Relaxed structures from a DFT study of an O vacancy near the interface of nitrided SiO2 on the polar faces of 4H-SiC

They can include metastable forms and reference structures, such as a clean host or a free molecule. Learned potentials proposed many of the starting structures, and made any amorphous part.

A periodic cell (C166H6N26O123Si244, charge -2), relaxed in HSE06:
565
Lattice="10.6704 11.089 0 -11.524 11.089 0 -0.4669 -0.38 26.8402" pbc="T T T"
C -3.527 11.791 0.561
C 7.563 11.79 0.568
C 3.323 7.293 0.708
C 0.212 7.937 0.684
C -9.494 13.147 0.732
C 1.616 13.145 0.737
C 2.867 18.378 0.716
C -0.207 19.033 0.709
C -0.97 2.933 0.834
C -4.758 6.516 0.773
C -1.38 14.025 0.818
C -5.195 17.651 0.826
C 1.22 5.057 0.884
N -2.719 8.786 0.914
N 8.379 8.8 0.912
N -5.687 9.569 0.898
N 5.418 9.561 0.909
N -0.542 10.966 0.923
N 10.547 10.969 0.93
N -6.51 12.472 0.949
C 0.792 16.148 0.895
N -1.848 5.822 1.041
N 2.461 10.246 0.971
N -8.641 10.251 0.972
N 4.588 12.462 0.959
N -4.411 14.705 0.978
N 6.671 14.698 1.006
N -7.327 15.38 0.983
N 3.772 15.372 1.007
N -2.269 16.907 1.026
Si 5.089 7.795 1.296
Si -6.067 7.858 1.308
Si 2.02 8.536 1.335
Si -1.039 9.282 1.309
Si -3.987 10.013 1.275
Si 7.105 9.996 1.273
Si -1.784 12.224 1.323
Si 9.304 12.217 1.333
Si -5.653 15.967 1.345
Si -1.487 20.368 1.314
Si 0.771 3.332 1.441
Si 2.967 5.523 1.421
Si -3.046 7.076 1.424
Si 4.158 10.735 1.389
Si -6.953 10.771 1.386
Si -9.946 11.416 1.381
Si 1.166 11.405 1.38
Si -4.835 13.018 1.361
Si 6.26 12.986 1.375
Si -7.753 13.702 1.369
Si 3.343 13.67 1.389
Si 0.346 14.418 1.444
Si -2.747 15.232 1.437
Si -3.553 18.144 1.354
Si 1.567 19.641 1.356
Si -2.319 4.134 1.459
Si -0.151 6.246 1.48
Si 5.419 15.866 1.463
Si 2.521 16.604 1.451
Si -0.6 17.338 1.49
C -6.1 7.776 3.221
C 4.98 7.797 3.244
C 1.993 8.498 3.242
C -0.968 9.238 3.224
C -3.964 10.032 3.203
C 7.134 10.03 3.208
C -1.835 12.223 3.229
C 9.26 12.221 3.237
C -1.39 20.328 3.23
C 0.75 3.334 3.31
C -2.263 4.088 3.325
C 2.888 5.567 3.303
C -0.116 6.288 3.334
C -3.117 7.059 3.299
C -6.95 10.737 3.271
C 4.143 10.736 3.278
C -9.941 11.469 3.271
C 1.156 11.468 3.27
C 6.288 12.945 3.267
C -4.808 12.95 3.254
C -7.807 13.684 3.271
C 3.29 13.681 3.284
C 0.325 14.422 3.312
C -2.687 15.178 3.311
C -5.666 15.916 3.283
C 5.432 15.919 3.327
C 2.46 16.654 3.318
C -0.541 17.378 3.341
C -3.524 18.154 3.284
C 1.573 19.588 3.252
Si 0.303 1.606 3.895
Si 2.463 3.837 3.914
Si -0.543 4.562 3.932
Si -3.537 5.33 3.937
Si 4.6 6.07 3.895
Si 1.602 6.787 3.911
Si -1.402 7.538 3.913
Si -4.395 8.303 3.873
Si 6.7 8.286 3.859
Si -7.384 9.011 3.877
Si 3.714 9.004 3.883
Si 0.728 9.735 3.88
Si -2.254 10.489 3.853
Si 8.839 10.481 3.857
Si -5.243 11.24 3.886
Si 5.854 11.223 3.892
Si -8.232 11.968 3.899
Si 2.866 11.957 3.905
Si -0.123 12.694 3.894
Si -3.114 13.45 3.892
Si 7.984 13.439 3.905
Si -6.09 14.202 3.887
Si 5.004 14.177 3.913
Si 2.03 14.919 3.926
Si -0.978 15.652 3.929
Si -3.975 16.432 3.903
Si 4.159 17.155 3.921
Si 1.164 17.877 3.92
Si -1.841 18.627 3.912
Si 0.297 20.829 3.885
C 0.302 1.609 5.789
C 2.45 3.837 5.803
C -0.546 4.57 5.813
C -3.538 5.327 5.817
C 4.583 6.063 5.797
C 1.59 6.793 5.806
C -1.407 7.539 5.802
C -4.4 8.285 5.782
C 6.699 8.284 5.781
C -7.383 9.006 5.785
C 3.706 9.011 5.795
C 0.727 9.737 5.782
C -2.259 10.481 5.761
C 8.84 10.48 5.767
C -5.245 11.23 5.789
C 5.851 11.227 5.797
C -8.231 11.965 5.796
C 2.864 11.965 5.801
C -0.125 12.697 5.788
C -3.109 13.441 5.79
C 7.987 13.44 5.798
C -6.089 14.184 5.79
C 5.008 14.184 5.803
C 2.023 14.925 5.811
C -0.972 15.659 5.812
C -3.965 16.416 5.801
C 4.156 17.155 5.807
C 1.165 17.882 5.811
C -1.83 18.629 5.806
C 0.304 20.827 5.785
Si 0.741 3.337 6.408
Si -2.26 4.084 6.409
Si 2.883 5.566 6.41
Si -0.123 6.306 6.41
Si -3.116 7.052 6.421
Si -6.1 7.787 6.421
Si 4.997 7.785 6.411
Si 2.009 8.515 6.426
Si -0.977 9.26 6.411
Si -3.966 10.002 6.406
Si 7.131 9.995 6.407
Si -6.953 10.733 6.412
Si 4.142 10.729 6.418
Si -9.939 11.461 6.399
Si 1.156 11.459 6.399
Si -1.834 12.201 6.392
Si 9.266 12.197 6.396
Si 6.282 12.947 6.421
Si -4.817 12.954 6.411
Si -7.79 13.694 6.406
Si 3.303 13.69 6.415
Si 0.309 14.426 6.41
Si -2.693 15.178 6.399
Si -5.669 15.916 6.411
Si 5.428 15.913 6.426
Si 2.451 16.654 6.419
Si -0.554 17.396 6.411
Si -3.543 18.14 6.412
Si 1.583 19.604 6.425
Si -1.404 20.346 6.413
C -1.406 1.105 8.278
C 0.738 3.339 8.294
C -2.268 4.091 8.284
C -5.248 4.823 8.316
C 2.88 5.564 8.295
C -0.132 6.311 8.29
C -3.115 7.047 8.316
C -6.103 7.779 8.315
C 4.994 7.779 8.312
C -9.09 8.513 8.325
C 2.005 8.512 8.327
C -0.977 9.262 8.308
C -3.969 9.997 8.303
C 7.128 9.996 8.306
C -6.956 10.729 8.313
C 4.141 10.73 8.318
C -9.938 11.455 8.282
C 1.159 11.455 8.283
C -1.833 12.194 8.274
C -4.816 12.954 8.306
C 6.281 12.953 8.313
C -7.789 13.695 8.29
C 3.308 13.694 8.296
C 0.311 14.427 8.295
C -2.696 15.18 8.278
C -5.674 15.912 8.309
C 2.453 16.653 8.3
C -0.558 17.399 8.291
C -3.541 18.135 8.313
C -1.403 20.351 8.311
Si -1.002 2.839 8.863
Si -3.964 3.594 8.935
Si 1.167 5.099 8.886
Si -1.827 5.806 8.93
Si -4.823 6.548 8.943
Si 0.293 8.023 8.95
Si -2.683 8.775 8.936
Si -5.675 9.498 8.943
Si 5.422 9.495 8.944
Si -11.638 10.985 8.933
Si -0.542 10.986 8.931
Si -3.537 11.721 8.929
Si 7.561 11.718 8.932
Si -6.525 12.458 8.933
Si 4.572 12.456 8.94
Si -9.486 13.169 8.883
Si 1.61 13.168 8.885
Si -1.432 13.929 8.86
Si -4.392 14.685 8.929
Si -7.377 15.419 8.942
Si 3.719 15.417 8.948
Si 0.738 16.187 8.888
Si -2.256 16.895 8.928
Si -5.25 17.637 8.938
Si -0.134 19.112 8.95
Si -3.111 19.861 8.936
Si -7.808 7.281 8.956
Si 3.291 7.28 8.952
Si -8.666 10.237 8.951
Si 2.431 10.236 8.953
C -1.012 2.837 10.713
C 1.167 5.111 10.749
C -9.477 13.157 10.745
C 1.62 13.157 10.746
C -1.439 13.926 10.711
C 0.739 16.199 10.749
C -3.958 3.599 10.83
C -1.824 5.802 10.833
C -4.821 6.547 10.84
C -2.682 8.782 10.831
C -5.683 9.485 10.844
C 5.414 9.484 10.846
C -11.632 10.993 10.839
C -0.535 10.994 10.838
C -3.535 11.724 10.827
C 7.562 11.724 10.831
C -6.531 12.456 10.83
C 4.566 12.457 10.835
C -4.385 14.688 10.826
C -2.252 16.891 10.832
C -5.248 17.635 10.837
C -3.109 19.87 10.832
C -7.817 7.271 10.863
C 3.28 7.271 10.862
C 0.279 8.019 10.859
C -8.674 10.23 10.864
C 2.423 10.23 10.866
C -7.376 15.42 10.853
C 3.721 15.419 10.857
C -0.148 19.107 10.86
Si 0.733 3.337 11.137
Si 0.305 14.425 11.137
Si -1.388 1.146 11.432
Si -2.231 4.065 11.434
Si -3.106 7.05 11.431
Si -3.978 10.002 11.447
Si 7.119 10.001 11.449
Si -1.815 12.235 11.43
Si -4.824 12.965 11.433
Si 6.274 12.964 11.437
Si -2.659 15.154 11.432
Si -3.534 18.138 11.43
Si -5.232 4.824 11.476
Si 2.846 5.542 11.486
Si -0.12 6.278 11.485
Si -6.112 7.753 11.49
Si 4.986 7.751 11.489
Si -9.114 8.496 11.483
Si 1.985 8.496 11.482
Si -0.979 9.283 11.471
Si -6.957 10.727 11.455
Si 4.14 10.727 11.458
Si -9.934 11.486 11.498
Si 1.163 11.485 11.498
Si -7.819 13.692 11.455
Si 3.278 13.691 11.458
Si -5.659 15.913 11.473
Si 2.417 16.631 11.487
Si -0.549 17.366 11.485
Si -1.407 20.371 11.472
C 0.733 3.331 12.861
C 0.305 14.419 12.861
C -1.371 1.174 13.331
C -3.098 7.063 13.295
C -3.989 10.012 13.333
C 7.107 10.012 13.336
C -6.962 10.712 13.345
C 4.135 10.713 13.349
C -1.798 12.262 13.329
C -4.842 12.975 13.302
C 6.256 12.976 13.306
C -3.527 18.149 13.295
C -2.195 4.052 13.353
C -5.192 4.834 13.391
C 2.824 5.503 13.426
C -0.13 6.254 13.439
C -6.131 7.723 13.412
C 4.967 7.721 13.413
C -9.134 8.484 13.369
C 1.966 8.485 13.367
C -0.986 9.317 13.38
C -7.837 13.704 13.363
C 3.26 13.704 13.367
C -2.622 15.139 13.351
C -5.619 15.922 13.388
C 2.394 16.592 13.425
C -0.558 17.341 13.439
C -1.415 20.403 13.383
C -9.935 11.507 13.486
C 1.164 11.508 13.487
Si 0.357 1.843 13.884
Si -2.692 2.359 13.92
Si 2.21 3.737 13.876
Si -0.374 4.384 13.89
Si -3.432 5.336 13.917
Si -7.419 8.983 13.925
Si 3.681 8.982 13.924
Si -2.297 10.557 13.939
Si 8.8 10.557 13.939
Si -5.271 11.253 13.935
Si 5.826 11.253 13.94
Si -0.07 12.931 13.884
Si -3.12 13.447 13.919
Si 1.781 14.826 13.877
Si -0.803 15.472 13.889
Si -3.861 16.423 13.917
Si -1.42 7.588 13.952
Si -4.399 8.267 13.961
Si 6.698 8.266 13.963
Si -8.191 11.98 13.992
Si 2.907 11.98 13.999
Si -6.103 14.219 13.985
Si 4.993 14.219 13.986
Si -1.851 18.673 13.955
Si -6.549 5.962 14.05
Si 4.552 5.96 14.056
Si 1.564 6.733 14.081
Si -10.383 9.744 14.063
Si 0.718 9.745 14.062
Si 1.134 17.821 14.081
C 0.733 3.301 15.174
C 0.305 14.39 15.174
H -4.384 8.264 15.441
H 6.712 8.263 15.442
O -3.139 5.466 15.529
O -7.622 8.938 15.546
O 3.481 8.939 15.545
O -3.57 16.547 15.529
O -2.71 2.192 15.559
O -2.553 10.743 15.572
O 8.545 10.743 15.572
O -7.886 12.062 15.612
O 3.213 12.064 15.622
O -3.138 13.279 15.557
O 4.555 5.669 15.695
N -1.595 7.792 15.663
N -5.227 11.502 15.675
N 5.87 11.507 15.681
N -6.147 14.194 15.745
N 4.944 14.197 15.747
O 4.113 16.761 15.689
N -2.026 18.869 15.667
N 0.737 9.431 15.805
N 0.303 20.515 15.808
N 1.625 6.797 15.858
N 1.195 17.882 15.86
Si -3.609 11.846 16.186
Si 7.491 11.846 16.186
H 0.718 3.273 16.262
Si -8.976 8.435 16.285
Si 2.127 8.438 16.285
Si -6.471 12.556 16.276
Si 4.627 12.56 16.286
H 0.289 14.361 16.261
Si -2.112 6.337 16.425
Si -2.545 17.413 16.433
O -0.745 5.458 16.69
Si -0.617 8.79 16.692
Si -6.504 15.582 16.741
Si 4.581 15.586 16.73
O -1.171 16.539 16.692
Si -1.052 19.867 16.693
Si 0.603 6.265 17.179
Si 0.173 17.348 17.181
O -4.979 5.187 17.698
O -2.888 6.788 17.738
O 0.023 7.693 17.711
O -5.398 16.263 17.722
O -0.404 18.776 17.716
O -8.521 8.425 17.811
O 2.581 8.429 17.81
O -1.296 9.719 17.826
O -3.625 11.956 17.764
O 7.485 11.953 17.763
O -7.597 15.004 17.83
O 3.498 15.019 17.838
O -3.31 17.852 17.752
O -1.747 20.786 17.824
O -6.633 12.589 17.885
O 4.476 12.611 17.9
Si -4.224 6.353 18.521
Si -4.649 17.435 18.55
O 1.138 5.663 18.604
O 0.708 16.746 18.61
O -5.143 7.674 18.706
O 5.957 7.672 18.696
Si -7.538 13.653 18.741
O 0.257 0.66 18.828
Si 3.571 13.674 18.757
O -0.155 11.771 18.854
O -9.03 13.063 18.92
O 2.091 13.072 18.963
Si -1.081 10.487 19.23
Si 10.003 10.47 19.223
Si -8.649 8.852 19.349
O -5.076 10.338 19.312
O 6.012 10.334 19.294
Si -3.911 11.474 19.272
Si 7.182 11.455 19.263
Si 2.459 8.852 19.351
O -9.052 10.415 19.358
O 2.052 10.418 19.355
Si -9.82 11.83 19.557
Si 1.295 11.83 19.58
Si -5.574 8.844 19.745
Si 5.529 8.833 19.746
O -2.535 10.824 19.764
O 8.555 10.813 19.771
O -3.658 5.792 19.914
Si 0.667 6.378 20.032
O -7.166 8.78 19.973
O 3.937 8.787 19.974
O -4.076 16.921 19.956
Si 0.237 17.457 20.04
O -0.977 6.213 20.102
O 1.41 7.842 20.068
O -4.107 12.815 20.135
O 6.985 12.803 20.125
O 0.988 18.92 20.078
O -6.909 13.804 20.199
O 4.194 13.879 20.222
O -1.39 17.276 20.154
O -0.378 9.84 20.576
O -0.81 20.918 20.567
Si -2.296 5.495 20.743
O -2.17 3.866 20.833
Si -2.742 16.616 20.824
O -2.664 14.983 20.918
O 6.231 8.478 21.137
O -4.901 8.464 21.151
O -10.112 11.964 21.154
O 1.017 11.955 21.18
Si -3.178 2.689 21.327
O 1.144 5.673 21.396
Si -3.668 13.787 21.37
O 0.777 16.752 21.398
Si -6.477 13.633 21.748
Si 4.71 13.701 21.744
Si -10.889 10.696 21.833
Si 0.219 10.691 21.853
O -5.06 14.411 21.919
O 6.128 14.475 21.873
O -2.559 6.078 22.214
O -3.461 10.389 22.159
O 7.633 10.381 22.181
O -6.082 12.095 22.157
O 5.032 12.173 22.17
O -2.934 17.24 22.281
O -2.465 1.816 22.489
Si -4.473 9.194 22.512
Si 6.616 9.174 22.526
O -2.92 12.907 22.51
O -7.725 13.952 22.691
O -0.566 0.071 22.778
O -9.83 9.937 22.796
O 1.255 9.921 22.824
O -0.995 11.178 22.773
O 3.581 14.217 22.758
Si 1.238 5.742 23.012
Si -2.557 11.413 23.009
Si 8.542 11.405 23.013
Si 0.88 16.851 23.005
O -5.739 9.792 23.3
O 5.338 9.826 23.253
Si 4.889 5.776 23.426
O -3.734 8.127 23.423
O 1.741 4.296 23.48
Si -3.373 6.572 23.496
O 2.145 6.941 23.544
O 7.321 8.121 23.462
Si 4.864 11.325 23.543
O 1.414 15.428 23.518
O 1.95 17.969 23.46
Si -6.227 11.305 23.56
Si -3.809 17.655 23.591
O -4.72 5.695 23.685
O -0.194 6.025 23.717
O 3.299 11.318 23.848
O -0.486 17.203 23.77
O -7.777 11.255 23.93
O -5.011 16.676 23.864
Si 3.128 3.616 23.964
Si 2.765 14.74 24.039
Si -9.072 10.35 24.178
Si 2.073 10.328 24.177
O 4.58 7.206 24.373
O 4.187 4.635 24.564
O -2.904 11.082 24.571
O 8.194 11.109 24.581
O -6.511 7.323 24.709
Si -5.814 5.864 24.848
O -2.49 6.497 24.824
Si -8.11 7.507 24.809
Si 3.069 7.481 24.759
O -5.366 11.95 24.791
O 5.711 11.952 24.796
O 3.757 15.775 24.786
O -8.588 9.021 24.935
O 2.654 9.045 24.92
O -2.825 17.693 24.862
Si -0.995 6.018 25.11
O -10.029 11.209 25.142
O -8.93 13.62 25.063
O 2.235 13.619 25.075
Si -1.37 17.143 25.128
O -0.086 2.127 25.244
O 1.125 11.206 25.153
O -0.452 13.242 25.235
O -2.841 2.36 25.382
O -3.214 13.433 25.36
O -1.141 4.45 25.525
Si -3.908 11.95 25.523
Si 7.169 11.945 25.534
O -1.521 15.554 25.474
Si 1.408 1.647 25.692
Si 1.022 12.727 25.698
Si -1.765 13.997 25.84
Si -1.377 2.892 25.859
O 2.626 6.739 26.146
O -0.309 7.115 26.132
O -4.999 5.862 26.234
O 2.134 17.783 26.153
O -0.661 18.213 26.162
H 0.793 4.682 26.635
H 0.365 15.773 26.647
